Relaxed structures from a DFT study of Al on Si's site at the 30° Shockley partial in Si (Fd-3m)

They can include metastable forms and reference structures, such as a clean host or a free molecule. Learned potentials proposed many of the starting structures, and made any amorphous part.

The defect in the perfect supercell (AlSi575, charge +1), relaxed in r2SCAN:
576
Lattice="20.0042 -18.8602 0 20.0042 18.8602 0 0 0 15.3993" pbc="T T T"
Si 20.004 -16.503 0
Si 22.226 -15.719 0.001
Si 15.559 -13.359 -0.001
Si 22.225 -13.361 0.001
Si 17.781 -12.575 0
Si 24.446 -12.577 0.002
Si 11.114 -10.217 -0.001
Si 17.781 -10.216 0
Si 24.446 -10.218 0.001
Si 13.335 -9.433 0
Si 20.003 -9.432 0.001
Si 26.667 -9.433 0.001
Si 13.336 -7.072 -0.001
Si 20.001 -7.073 0
Si 26.652 -7.072 0.014
Si 8.891 -6.289 0
Si 15.558 -6.288 0
Si 22.223 -6.289 0.001
Si 28.868 -6.303 0
Si 8.892 -3.929 -0.001
Si 15.559 -3.928 0
Si 22.226 -3.931 0
Si 4.446 -3.145 0
Si 11.114 -3.145 0
Si 17.782 -3.145 0.001
Si 24.449 -3.148 0
Si 4.446 -0.787 -0.001
Si 11.114 -0.784 0
Si 17.782 -0.786 0
Si 24.45 -0.789 -0.001
Si 31.113 -0.778 0.007
Si 37.788 -0.787 -0.001
Si 0.001 -0.002 0
Si 6.668 -0.002 0.001
Si 13.336 0 0.001
Si 20.005 -0.001 0.001
Si 26.672 -0.005 -0.001
Si 6.668 2.357 0
Si 13.336 2.361 0
Si 20.005 2.357 0
Si 26.672 2.354 -0.001
Si 33.342 2.356 -0.001
Si 8.89 3.142 0.002
Si 15.559 3.143 0.001
Si 22.227 3.142 0.001
Si 28.894 3.139 -0.001
Si 35.563 3.141 0
Si 8.891 5.502 0
Si 15.559 5.503 0.001
Si 22.227 5.5 0
Si 11.112 6.292 0.003
Si 17.782 6.288 0.002
Si 24.449 6.285 0
Si 31.117 6.282 -0.001
Si 17.781 8.647 0
Si 24.45 8.643 -0.001
Si 13.346 9.424 0.023
Si 20.004 9.43 0.001
Si 26.672 9.428 0
Si 13.369 11.773 0.046
Si 20.007 11.789 -0.001
Si 26.674 11.787 -0.001
Si 15.571 12.561 0.021
Si 22.229 12.572 0
Si 22.228 14.93 -0.001
Si 17.779 15.713 0
Si 18.892 -15.719 1.925
Si 18.891 -13.36 1.925
Si 25.56 -13.36 1.925
Si 14.447 -12.576 1.925
Si 21.113 -12.576 1.926
Si 14.447 -10.216 1.924
Si 21.113 -10.218 1.926
Si 27.783 -10.215 1.924
Si 10.002 -9.433 1.924
Si 16.669 -9.432 1.925
Si 23.334 -9.433 1.927
Si 10.003 -7.073 1.923
Si 16.669 -7.072 1.925
Si 23.324 -7.074 1.931
Si 30.01 -7.07 1.917
Si 12.224 -6.288 1.924
Si 18.89 -6.288 1.926
Si 25.542 -6.291 1.934
Si 32.241 -6.302 1.939
Si 5.558 -3.93 1.924
Si 12.226 -3.928 1.924
Si 18.893 -3.93 1.925
Si 25.56 -3.932 1.925
Si 32.23 -3.937 1.917
Si 27.785 -3.151 1.921
Si 34.451 -3.15 1.922
Si 7.78 -3.146 1.925
Si 14.447 -3.144 1.925
Si 21.115 -3.145 1.926
Si 1.114 -0.786 1.924
Si 7.78 -0.786 1.925
Si 14.448 -0.784 1.925
Si 21.116 -0.787 1.925
Si 27.783 -0.79 1.923
Si 34.453 -0.789 1.923
Si 3.335 -0.001 1.925
Si 10.002 -0.002 1.926
Si 16.671 -0.001 1.926
Si 23.338 -0.003 1.925
Si 30.002 0.004 1.929
Si 36.674 -0.004 1.924
Si 3.334 2.357 1.925
Si 10.002 2.358 1.926
Si 16.671 2.358 1.926
Si 23.338 2.356 1.924
Si 30.004 2.362 1.926
Si 36.675 2.356 1.924
Si 5.556 3.142 1.926
Si 12.224 3.143 1.927
Si 18.893 3.143 1.926
Si 25.56 3.14 1.924
Si 32.229 3.14 1.924
Si 12.225 5.503 1.926
Si 18.893 5.502 1.926
Si 25.561 5.499 1.924
Si 32.229 5.5 1.924
Si 7.778 6.286 1.926
Si 14.452 6.273 1.936
Si 21.116 6.286 1.926
Si 27.783 6.284 1.924
Si 14.453 8.628 1.933
Si 21.116 8.644 1.924
Si 27.784 8.643 1.923
Si 10.001 9.43 1.925
Si 16.671 9.429 1.929
Si 23.339 9.429 1.925
Si 16.694 11.791 1.932
Si 23.341 11.787 1.924
Si 18.91 12.571 1.934
Si 25.563 12.572 1.924
Si 18.896 14.93 1.923
Si 21.117 15.716 1.925
Si 20.005 -16.504 3.849
Si 15.558 -13.36 3.849
Si 22.226 -13.36 3.85
Si 11.114 -10.216 3.849
Si 17.78 -10.216 3.85
Si 13.335 -9.432 3.85
Si 13.335 -7.072 3.849
Si 26.67 -7.073 3.849
Si 8.893 -6.289 3.849
Si 15.556 -6.287 3.85
Si 28.895 -6.293 3.846
Si 8.892 -3.929 3.849
Si 15.559 -3.928 3.85
Si 22.226 -3.93 3.85
Si 28.896 -3.933 3.846
Si 35.564 -3.931 3.847
Si 4.447 -3.145 3.85
Si 31.12 -3.15 3.844
Si 4.447 -0.786 3.849
Si 11.115 -0.785 3.85
Si 17.782 -0.786 3.849
Si 24.449 -0.788 3.849
Si 31.118 -0.788 3.847
Si 37.787 -0.787 3.848
Si 0 -0.002 3.85
Si 26.671 -0.005 3.849
Si 33.34 -0.005 3.848
Si 6.669 2.358 3.85
Si 20.005 2.357 3.85
Si 26.672 2.355 3.849
Si 33.341 2.355 3.849
Si 22.227 3.142 3.85
Si 35.562 3.14 3.849
Si 22.228 5.5 3.849
Si 28.894 5.502 3.849
Si 24.45 6.284 3.85
Si 31.117 6.284 3.85
Si 11.114 8.647 3.85
Si 24.451 8.643 3.849
Si 26.673 9.428 3.849
Si 26.676 11.787 3.847
Si 15.561 12.569 3.85
Si 22.23 14.931 3.849
Si 17.782 15.714 3.849
Si 22.226 -15.718 3.85
Si 17.78 -12.575 3.85
Si 24.448 -12.575 3.851
Si 24.448 -10.216 3.85
Si 20.001 -9.432 3.851
Si 26.671 -9.432 3.851
Si 19.997 -7.073 3.852
Si 22.217 -6.289 3.855
Si 11.114 -3.145 3.85
Si 17.781 -3.145 3.85
Si 24.448 -3.146 3.85
Si 6.669 -0.001 3.85
Si 13.336 -0.001 3.851
Si 20.004 -0.001 3.85
Si 13.337 2.359 3.851
Si 8.89 3.142 3.851
Si 15.561 3.136 3.855
Si 28.892 3.143 3.851
Si 8.891 5.502 3.85
Si 15.563 5.493 3.856
Si 11.113 6.287 3.852
Si 17.783 6.285 3.853
Si 17.784 8.645 3.851
Si 13.338 9.428 3.853
Si 20.007 9.429 3.852
Si 13.335 11.79 3.86
Si 20.018 11.787 3.854
Si 22.237 12.572 3.853
Si 18.892 -15.718 5.774
Si 18.892 -13.36 5.774
Si 25.561 -13.359 5.775
Si 14.446 -12.575 5.774
Si 21.114 -12.575 5.775
Si 14.447 -10.216 5.774
Si 21.114 -10.217 5.775
Si 27.784 -10.215 5.775
Si 10.002 -9.432 5.774
Si 16.668 -9.431 5.775
Si 23.336 -9.432 5.776
Si 10.003 -7.073 5.774
Si 16.665 -7.072 5.774
Si 23.336 -7.074 5.774
Si 30.005 -7.071 5.774
Si 12.224 -6.288 5.775
Si 18.885 -6.288 5.775
Si 25.559 -6.29 5.775
Si 32.23 -6.291 5.775
Si 5.56 -3.93 5.774
Si 12.225 -3.929 5.774
Si 18.892 -3.929 5.775
Si 25.561 -3.931 5.774
Si 32.229 -3.93 5.772
Si 7.781 -3.145 5.775
Si 14.447 -3.144 5.775
Si 21.114 -3.144 5.775
Si 27.785 -3.149 5.774
Si 34.452 -3.148 5.774
Si 1.113 -0.786 5.774
Si 7.781 -0.786 5.774
Si 14.448 -0.785 5.775
Si 21.115 -0.786 5.774
Si 27.784 -0.789 5.772
Si 34.452 -0.788 5.772
Si 3.335 -0.001 5.775
Si 10.003 -0.001 5.775
Si 16.672 -0.005 5.777
Si 23.337 -0.002 5.775
Si 30.006 -0.004 5.772
Si 36.674 -0.003 5.774
Si 3.335 2.357 5.774
Si 10.003 2.359 5.775
Si 16.674 2.352 5.777
Si 23.338 2.356 5.774
Si 30.006 2.356 5.772
Si 36.675 2.356 5.773
Si 5.556 3.142 5.775
Si 12.225 3.143 5.776
Si 18.894 3.142 5.777
Si 25.56 3.141 5.774
Si 32.228 3.14 5.774
Si 12.225 5.503 5.776
Si 18.896 5.5 5.776
Si 25.561 5.499 5.774
Si 32.229 5.5 5.773
Si 7.779 6.286 5.776
Si 14.448 6.284 5.778
Si 21.118 6.285 5.776
Si 27.782 6.287 5.774
Si 14.448 8.645 5.777
Si 21.119 8.643 5.775
Si 27.784 8.645 5.773
Si 10.002 9.429 5.776
Si 16.671 9.43 5.777
Si 23.341 9.428 5.775
Si 16.674 11.79 5.774
Si 23.35 11.786 5.774
Si 18.898 12.572 5.775
Si 25.569 12.572 5.775
Si 18.895 14.931 5.773
Si 21.117 15.716 5.774
Si 20.005 -16.503 7.699
Si 22.227 -15.718 7.7
Si 15.558 -13.36 7.698
Si 22.227 -13.36 7.699
Si 17.78 -12.575 7.699
Si 24.449 -12.575 7.7
Si 11.114 -10.216 7.699
Si 17.78 -10.216 7.699
Si 24.449 -10.216 7.7
Si 13.335 -9.432 7.7
Si 20.002 -9.432 7.7
Si 26.671 -9.432 7.702
Si 13.335 -7.072 7.7
Si 19.998 -7.073 7.697
Si 26.67 -7.072 7.7
Si 8.893 -6.289 7.7
Si 15.556 -6.287 7.701
Si 22.218 -6.288 7.696
Si 28.895 -6.292 7.704
Si 8.892 -3.929 7.699
Si 15.559 -3.928 7.7
Si 22.226 -3.93 7.698
Si 28.896 -3.931 7.699
Si 35.564 -3.929 7.698
Si 4.448 -3.144 7.699
Si 11.114 -3.145 7.7
Si 17.781 -3.145 7.701
Si 24.449 -3.146 7.699
Si 31.119 -3.148 7.701
Si 4.447 -0.786 7.699
Si 11.115 -0.785 7.7
Si 17.783 -0.787 7.701
Si 24.449 -0.787 7.698
Si 31.117 -0.787 7.696
Si 37.787 -0.787 7.698
Si 0.001 -0.001 7.699
Si 6.669 -0.001 7.7
Si 13.336 0 7.701
Si 20.005 -0.001 7.701
Si 26.671 -0.004 7.698
Si 33.34 -0.004 7.699
Si 6.669 2.358 7.7
Si 13.337 2.359 7.701
Si 20.005 2.357 7.701
Si 26.672 2.356 7.698
Si 33.341 2.356 7.697
Si 8.891 3.143 7.701
Si 15.561 3.138 7.7
Si 22.227 3.142 7.701
Si 28.892 3.145 7.695
Si 35.562 3.141 7.699
Si 8.891 5.503 7.701
Si 15.563 5.496 7.698
Si 22.228 5.5 7.7
Si 28.894 5.503 7.697
Si 11.113 6.288 7.702
Si 17.783 6.286 7.701
Si 24.45 6.284 7.7
Si 31.117 6.284 7.699
Si 11.114 8.648 7.702
Si 17.784 8.645 7.7
Si 24.451 8.643 7.7
Si 13.337 9.429 7.703
Si 20.007 9.429 7.7
Si 26.673 9.428 7.7
Si 13.335 11.792 7.688
Si 20.019 11.788 7.693
Si 26.676 11.787 7.7
Si 15.561 12.57 7.7
Si 22.237 12.573 7.696
Si 22.231 14.931 7.698
Si 17.783 15.714 7.699
Si 18.893 -15.718 9.624
Si 18.892 -13.36 9.623
Si 25.561 -13.359 9.625
Si 14.447 -12.575 9.624
Si 21.114 -12.575 9.624
Si 14.447 -10.215 9.623
Si 21.113 -10.217 9.624
Si 27.784 -10.214 9.626
Si 10.002 -9.433 9.625
Si 16.669 -9.431 9.625
Si 23.334 -9.432 9.625
Si 10.004 -7.073 9.625
Si 16.669 -7.072 9.624
Si 23.325 -7.074 9.618
Si 30.009 -7.068 9.631
Si 12.225 -6.288 9.625
Si 18.891 -6.288 9.625
Si 25.542 -6.29 9.617
Si 32.24 -6.298 9.612
Si 5.558 -3.929 9.624
Si 12.226 -3.928 9.624
Si 18.893 -3.93 9.625
Si 25.56 -3.931 9.622
Si 32.229 -3.933 9.625
Si 7.78 -3.145 9.625
Si 14.447 -3.143 9.626
Si 21.115 -3.145 9.625
Si 27.785 -3.15 9.627
Si 34.451 -3.149 9.626
Si 1.114 -0.785 9.623
Si 7.78 -0.786 9.624
Si 14.448 -0.783 9.625
Si 21.116 -0.787 9.624
Si 27.783 -0.788 9.621
Si 34.453 -0.787 9.622
Si 3.336 -0.001 9.624
Si 10.002 -0.001 9.625
Si 16.671 -0.001 9.626
Si 23.339 -0.003 9.625
Si 30.002 0.008 9.616
Si 36.675 -0.003 9.624
Si 3.335 2.358 9.624
Si 10.002 2.359 9.625
Si 16.672 2.359 9.626
Si 23.339 2.356 9.624
Si 30.004 2.365 9.618
Si 36.675 2.357 9.622
Si 5.557 3.143 9.625
Si 12.224 3.144 9.626
Si 18.894 3.143 9.626
Si 25.561 3.14 9.624
Si 32.228 3.141 9.623
Si 12.225 5.505 9.627
Si 18.894 5.502 9.626
Si 25.561 5.499 9.624
Si 32.229 5.501 9.623
Si 7.778 6.287 9.626
Si 14.451 6.277 9.622
Si 21.116 6.286 9.626
Si 27.783 6.284 9.624
Si 14.451 8.633 9.622
Si 21.117 8.644 9.625
Si 27.784 8.644 9.624
Si 10.001 9.432 9.629
Si 16.671 9.431 9.626
Si 23.339 9.429 9.625
Si 16.695 11.792 9.615
Si 23.341 11.787 9.624
Si 18.911 12.572 9.616
Si 25.563 12.572 9.625
Si 18.897 14.932 9.623
Si 21.118 15.717 9.623
Si 20.005 -16.503 11.548
Si 22.227 -15.718 11.549
Si 15.559 -13.358 11.548
Si 22.226 -13.36 11.549
Si 17.781 -12.574 11.549
Si 24.447 -12.576 11.55
Si 11.114 -10.217 11.549
Si 17.781 -10.215 11.549
Si 24.447 -10.217 11.549
Si 13.335 -9.433 11.549
Si 13.336 -7.072 11.549
Si 20.002 -7.073 11.549
Si 26.652 -7.071 11.535
Si 8.891 -6.289 11.55
Si 22.223 -6.289 11.55
Si 8.892 -3.929 11.549
Si 15.559 -3.928 11.549
Si 22.227 -3.93 11.549
Si 28.899 -3.936 11.549
Si 35.564 -3.932 11.549
Si 4.446 -3.145 11.549
Si 24.449 -3.147 11.55
Si 31.117 -3.129 11.548
Si 4.446 -0.786 11.549
Si 11.114 -0.784 11.55
Si 17.783 -0.786 11.55
Si 24.45 -0.788 11.549
Si 31.112 -0.773 11.534
Si 37.789 -0.786 11.547
Si 0.002 -0.001 11.548
Si 6.668 -0.002 11.549
Si 26.673 -0.005 11.549
Si 33.341 -0.004 11.548
Si 6.668 2.358 11.549
Si 26.672 2.355 11.548
Si 33.342 2.358 11.546
Si 28.894 3.14 11.548
Si 35.564 3.142 11.548
Si 22.227 5.5 11.55
Si 28.895 5.5 11.548
Si 24.45 6.285 11.55
Si 31.117 6.283 11.549
Si 24.45 8.643 11.549
Si 13.343 9.428 11.539
Si 26.672 9.428 11.549
Si 13.37 11.779 11.498
Si 20.008 11.789 11.549
Si 26.674 11.787 11.549
Si 15.573 12.563 11.53
Si 22.229 12.572 11.55
Si 22.228 14.931 11.549
Si 17.78 15.714 11.548
Si 20.003 -9.432 11.55
Si 26.668 -9.432 11.551
Si 15.558 -6.288 11.55
Si 28.868 -6.301 11.551
Si 11.114 -3.144 11.55
Si 17.782 -3.145 11.55
Si 13.336 0.001 11.551
Si 20.005 -0.001 11.55
Si 13.336 2.362 11.551
Si 20.005 2.357 11.55
Si 8.89 3.143 11.55
Si 15.559 3.144 11.552
Si 22.227 3.142 11.55
Si 8.89 5.503 11.551
Si 15.559 5.504 11.552
Si 11.112 6.293 11.552
Si 17.782 6.288 11.552
Si 17.782 8.647 11.551
Si 11.114 8.656 11.556
Si 20.005 9.43 11.55
Si 18.897 -15.713 13.474
Si 18.895 -13.356 13.474
Si 25.553 -13.368 13.475
Si 14.447 -12.577 13.474
Si 21.116 -12.573 13.475
Si 14.447 -10.216 13.474
Si 21.115 -10.215 13.474
Si 27.773 -10.234 13.475
Si 10.002 -9.433 13.474
Si 16.669 -9.432 13.475
Si 23.337 -9.431 13.475
Si 29.98 -9.437 13.477
Si 10.003 -7.073 13.474
Si 16.669 -7.072 13.474
Si 23.335 -7.072 13.474
Si 29.946 -7.088 13.473
Si 12.225 -6.289 13.475
Si 18.89 -6.288 13.475
Si 25.557 -6.292 13.475
Al 32.225 -6.298 13.478
Si 5.558 -3.929 13.473
Si 12.226 -3.928 13.474
Si 18.893 -3.929 13.474
Si 25.561 -3.932 13.473
Si 32.234 -3.862 13.466
Si 27.785 -3.151 13.474
Si 7.78 -3.145 13.475
Si 14.447 -3.144 13.475
Si 21.115 -3.145 13.475
Si 34.454 -3.128 13.473
Si 1.111 -0.788 13.473
Si 7.78 -0.785 13.474
Si 14.448 -0.784 13.475
Si 21.116 -0.787 13.474
Si 27.784 -0.79 13.472
Si 34.468 -0.772 13.471
Si 3.333 -0.005 13.474
Si 10.002 0 13.475
Si 16.671 -0.001 13.475
Si 23.339 -0.003 13.475
Si 30.006 -0.007 13.473
Si 36.685 0.009 13.473
Si 3.331 2.353 13.474
Si 10.003 2.361 13.475
Si 16.671 2.358 13.475
Si 23.338 2.356 13.474
Si 30.006 2.356 13.472
Si 36.681 2.366 13.473
Si 5.552 3.135 13.475
Si 12.224 3.147 13.476
Si 18.893 3.143 13.476
Si 25.561 3.14 13.474
Si 32.229 3.137 13.473
Si 12.225 5.509 13.476
Si 18.893 5.502 13.475
Si 25.561 5.499 13.474
Si 32.229 5.499 13.473
Si 7.767 6.272 13.476
Si 14.447 6.293 13.477
Si 21.116 6.286 13.475
Si 27.783 6.284 13.474
Si 21.116 8.645 13.474
Si 27.784 8.644 13.473
Si 14.443 8.656 13.477
Si 16.668 9.433 13.476
Si 23.339 9.429 13.475
Si 16.666 11.793 13.474
Si 23.341 11.788 13.473
Si 18.89 12.57 13.474
Si 25.563 12.572 13.474
Si 18.892 14.93 13.473
Si 21.114 15.714 13.474
Si 28.899 -3.938 15.395
Si 35.562 -3.934 15.394
Si 31.118 -3.136 15.396
Si 33.341 -0.006 15.397
Si 28.894 5.5 15.398
Si 11.116 8.655 15.395
